Relaxed point defects in BaSnF6 (R-3)

Each is one defect in a periodic cell, named by the atoms that it adds and removes. Nearby atoms may have rearranged, and its site needn't be the most stable one. Unless it was free, the lattice is the bulk crystal's, which may come from another functional.

K in place of one Ba atom (Ba7F48KSn8, charge +1), loosely relaxed in r2SCAN:
64
Lattice="7.4079 4.277 4.9213 -7.4079 4.277 4.9213 0 -8.5539 4.9213" pbc="T T T"
Ba -3.696 2.091 2.48
Ba 3.694 2.181 2.527
F 0.416 -1.531 2.581
F 1.092 1.145 2.623
F -1.565 0.395 2.655
Sn -0.005 -0.021 3.776
F -1.438 -4.073 4.833
F 1.095 -3.46 4.829
Ba 3.747 -2.084 4.933
F 4.065 0.633 4.936
F -5.161 2.554 4.911
F -2.562 3.21 4.87
F 4.661 3.249 4.871
F -1.038 -1.255 4.978
F 1.491 -0.474 5.005
F -3.283 0.608 5.015
F 2.112 2.508 4.965
Ba -0.001 4.211 4.985
F -0.431 1.436 5.05
K 7.14 3.987 5.211
Sn 3.66 2.146 6.148
Sn -0.113 -4.033 6.249
Sn -3.676 2.181 6.155
F -5.022 -1.494 7.218
F -1.113 -5.319 7.318
F 1.435 -4.66 7.267
F -3.216 -3.478 7.341
F 5.198 1.763 7.342
F -4.092 3.754 7.286
F -1.507 4.699 7.341
F 4.1 -3.655 7.415
F 2.23 -1.745 7.388
F 4.882 -1.095 7.376
Ba 0.082 0.14 7.447
F 2.622 1.046 7.426
F -4.773 1.147 7.445
F -2.178 1.854 7.415
F 0.445 2.813 7.367
F 3.263 3.649 7.376
F 1.069 5.418 7.354
F -0.458 -2.602 7.501
F -2.419 -0.831 7.464
Sn -3.616 -1.95 8.517
Sn 3.74 -2.136 8.635
Sn -0.018 4.307 8.581
F -6.523 -2.757 8.687
F -5.106 -2.992 9.637
F 2.576 -3.208 9.836
F 0.294 -1.563 9.818
F -4.09 -0.582 9.836
F 3.305 -0.587 9.789
Ba 3.68 2.181 9.765
F -1.083 3.157 9.797
F 1.501 3.91 9.79
F -2.418 -2.639 9.915
F 5.214 -2.506 9.896
F -0.485 5.727 9.86
F 1.053 1.112 9.957
F -1.512 0.442 10.063
Sn 0.045 -0.116 11.131
F 1.651 -0.44 12.172
Ba 0.01 4.423 12.172
F -1.067 -1.102 12.391
F -0.405 1.566 12.465

K in place of one Ba atom (Ba7F48KSn8, charge +2, atomic moments summing to 0.9 μB), loosely relaxed in r2SCAN:
64
Lattice="7.4079 4.277 4.9213 -7.4079 4.277 4.9213 0 -8.5539 4.9213" pbc="T T T"
F 0.396 -1.554 2.587
F -1.54 0.413 2.634
F 1.148 1.059 2.599
Sn -0.009 -0.043 3.781
F -1.43 -4.09 4.832
F 1.1 -3.443 4.844
F 4.049 0.634 4.933
F -5.163 2.572 4.91
F -2.549 3.191 4.864
F 4.67 3.256 4.888
Ba 3.749 -2.097 4.951
F -1.066 -1.235 4.983
F 1.486 -0.489 5.007
F -3.3 0.602 5.001
F -0.41 1.447 5.023
F 2.115 2.525 4.962
Ba 0.001 4.241 4.977
K 7.165 3.966 5.181
Sn -3.673 2.178 6.139
Sn 3.654 2.143 6.152
Sn -0.104 -4.052 6.252
F -5.018 -1.451 7.229
F -1.11 -5.346 7.308
F 1.436 -4.694 7.278
F -3.247 -3.484 7.348
F -4.052 3.785 7.26
Ba 3.729 -6.328 7.448
F 4.105 -3.632 7.403
F 2.216 -1.744 7.396
F 4.86 -1.069 7.385
F 2.613 1.044 7.427
F -4.81 1.205 7.436
F -2.201 1.84 7.418
F 5.189 1.762 7.351
F 0.419 2.81 7.359
F 3.27 3.653 7.38
F -1.52 4.704 7.353
F 1.058 5.416 7.355
Ba 3.703 6.383 7.386
F -0.46 -2.62 7.498
F -2.419 -0.829 7.467
Ba 0.075 0.125 7.466
Sn -3.616 -1.949 8.519
Sn 3.731 -2.125 8.63
Sn -0.021 4.301 8.585
F -6.515 -2.733 8.688
F -5.138 -2.965 9.659
F 2.586 -3.207 9.838
F 0.304 -1.562 9.833
F -4.073 -0.574 9.841
F 3.319 -0.6 9.825
Ba 3.671 2.162 9.779
F -1.09 3.148 9.793
F 1.503 3.898 9.786
F -2.44 -2.664 9.921
F 5.22 -2.517 9.884
F 1.086 1.088 9.942
F -0.478 5.715 9.869
F -1.492 0.453 10.051
Sn 0.053 -0.107 11.138
F 1.642 -0.442 12.202
Ba -0.013 4.397 12.179
F -1.078 -1.083 12.393
F -0.378 1.588 12.416

K in place of one Ba atom (Ba15F96KSn16, charge -1), loosely relaxed in r2SCAN:
128
Lattice="7.4079 -4.277 9.8426 -7.4079 -4.277 9.8426 0 -8.5539 -9.8426" pbc="T T T"
Sn -0.001 -8.555 -6.152
F -1.108 -9.636 -4.892
F 1.489 -8.972 -4.891
F -0.384 -7.054 -4.894
Ba -0.001 -4.277 -4.922
F -0.383 -11.331 -2.46
Ba -0.001 -8.554 -2.467
F 2.595 -7.496 -2.461
F -2.215 -6.834 -2.46
F 2.203 -10.273 -2.444
F -2.591 -9.602 -2.445
F 0.386 -5.784 -2.445
Sn -3.705 -10.697 -1.221
Sn 3.707 -10.689 -1.22
Sn -0.006 -4.273 -1.221
F -4.763 -11.777 0.03
F 2.573 -11.78 -0.01
F -2.179 -11.094 -0.014
F 5.171 -11.065 0.033
F 0.389 -10.059 0.007
F -4.082 -9.17 -0.011
F 3.286 -9.169 -0.014
F -1.5 -8.138 0.008
F 1.107 -7.462 0.008
Ba -3.705 -6.415 0
Ba 3.703 -6.415 0
F -1.112 -5.397 -0.013
F 1.505 -4.71 -0.01
F -0.414 -2.817 0.031
K 0.001 0.001 0
Sn -0.001 -8.554 1.234
Ba -3.734 -10.71 2.439
Ba 3.733 -10.71 2.44
Ba -0.001 -4.244 2.44
F -4.082 -13.479 2.471
F 3.292 -13.468 2.459
F -1.5 -12.404 2.461
F 5.864 -12.409 2.549
F -6.268 -11.711 2.547
F 1.11 -11.735 2.467
F -1.112 -9.643 2.46
F 6.305 -9.629 2.467
F -5.903 -8.952 2.456
F 1.497 -8.972 2.461
F -3.312 -7.925 2.467
F 4.084 -7.927 2.462
F -0.388 -7.047 2.461
F 2.199 -6.001 2.468
F -2.586 -5.33 2.462
F 2.609 -3.246 2.46
F -2.225 -2.557 2.469
F 0.404 -1.553 2.554
Sn -0.004 -12.826 3.688
Sn -3.7 -6.415 3.689
Sn 3.701 -6.42 3.689
F -1.128 -13.907 4.906
F 1.489 -13.249 4.92
F -3.322 -12.192 4.922
F 4.073 -12.206 4.936
F -0.39 -11.32 4.916
F -5.201 -10.256 4.935
F 2.201 -10.273 4.926
F -2.592 -9.6 4.925
F 4.81 -9.611 4.922
Ba -0.001 -8.554 4.921
F -4.812 -7.497 4.92
F 2.589 -7.507 4.917
F 5.199 -6.852 4.907
F -2.203 -6.834 4.917
F 0.387 -5.788 4.926
F -4.075 -4.902 4.907
F 3.32 -4.916 4.921
F -1.491 -3.859 4.923
F 1.126 -3.2 4.937
Ba -3.705 -2.138 4.921
Ba 3.703 -2.138 4.922
Sn -3.703 -10.688 6.154
Sn 3.698 -10.692 6.154
Sn 0.002 -4.281 6.155
F -0.403 -15.556 7.29
F 6.266 -5.397 7.293
F -5.867 -4.702 7.294
F 2.223 -14.55 7.372
F -2.61 -13.863 7.385
Ba -0.001 -12.863 7.402
F 2.584 -11.777 7.381
F -2.201 -11.106 7.375
F 0.386 -10.06 7.381
F -4.086 -9.18 7.38
F 3.31 -9.182 7.375
F 5.901 -8.157 7.384
F -1.5 -8.135 7.382
F -6.306 -7.48 7.374
F 1.11 -7.465 7.382
Ba -3.735 -6.398 7.404
Ba 3.732 -6.398 7.404
F -1.112 -5.372 7.376
F 1.498 -4.704 7.382
F -3.294 -3.64 7.384
F 4.08 -3.629 7.373
Sn -0.001 -8.554 8.609
F 0.409 -14.288 9.807
F -1.109 -9.645 9.835
F 1.498 -8.968 9.835
F -0.392 -7.049 9.835
F -5.175 -6.042 9.814
F 4.759 -5.327 9.812
Ba -0.001 -4.277 9.843
F -1.508 -12.396 9.853
F 1.11 -11.709 9.856
F -3.289 -7.938 9.857
F 4.08 -7.936 9.852
F 2.176 -6.013 9.858
F -2.577 -5.327 9.853
Sn 0.004 -12.834 11.062
Sn -3.709 -6.418 11.064
Sn 3.703 -6.409 11.064
F -0.388 -11.324 12.288
F 2.213 -10.274 12.303
F -2.597 -9.612 12.303
Ba -0.001 -8.554 12.31
F 2.591 -7.505 12.287
F -2.204 -6.834 12.287
F 0.381 -5.776 12.302
F 0.382 -10.053 14.736
F -1.491 -8.135 14.735
F 1.107 -7.472 14.735
Sn -0.001 -8.553 15.995
